Relaxed structures: Fm-3m PbF2(111) on R-3m GeSb2Te4(0001)

1 cell of PbF2(111) on 1 of GeSb2Te4(0001), with [1-10] along [1-210]; the film is strained by +2.2% and +2.2% in the plane and −2.3% along its normal. The learned potential PET-MAD placed the film on the substrate, for up to three pairs of terminations. DFT then relaxed up to 6 Å on each side of the interface, with the rest of the substrate held and the rest of the film rigid, and the same atoms of each slab alone.

The interface (12 F, 2 Ge, 6 Pb, 4 Sb and 8 Te atoms), relaxed in r2SCAN+rVV10:
32
Lattice="4.2598 0 0 -2.1299 3.6891 0 0 0 60.48" pbc="T T F"
Te 0.002 2.46 7.819
Sb 2.136 1.232 9.518
Te 0.001 0.002 11.528
Ge 0 2.459 13.185
Te 2.13 1.23 14.874
Sb 0 0 16.882
Te 0 2.459 18.582
Te 2.13 1.23 21.538
Sb 0 0 23.238
Te 0 2.459 25.246
Ge 2.13 1.23 26.935
Te -2.115 3.681 28.628
Sb -0.016 2.469 30.634
Te 2.147 1.221 32.341
F 0.009 0.005 34.978
Pb 0.006 2.463 35.504
F 2.138 1.235 36.362
F 0.005 2.466 37.903
Pb 2.134 1.237 38.781
F 0.006 0.007 39.589
F 2.136 1.239 41.311
Pb 0.006 0.009 42.113
F 0.006 2.467 42.914
F 0.006 0.01 44.636
Pb 0.006 2.469 45.438
F 2.135 1.237 46.239
F 0.006 2.469 47.961
Pb 2.13 1.24 48.786
F 0.006 0.007 49.68
F 2.135 1.238 51.209
Pb 4.251 0.007 52.087
F 0.002 2.47 52.627

The strained slab of Fm-3m PbF2(111) alone (12 F and 6 Pb atoms), relaxed in r2SCAN+rVV10:
18
Lattice="4.2598 0 0 -2.1299 3.6891 0 0 0 30.72" pbc="T T F"
F 0.008 0.014 6.558
Pb 0.002 2.47 7.081
F 2.14 1.245 7.944
F 0.006 2.47 9.47
Pb 2.135 1.241 10.36
F 0.005 0.01 11.173
F 2.136 1.242 12.894
Pb 0.005 0.012 13.696
F 0.005 2.47 14.498
F 0.006 0.013 16.219
Pb 0.005 2.471 17.021
F 2.135 1.24 17.823
F 0.006 2.472 19.544
Pb 2.13 1.243 20.369
F 0.005 0.01 21.263
F 2.134 1.241 22.792
Pb 4.25 0.01 23.671
F 0.002 2.473 24.211
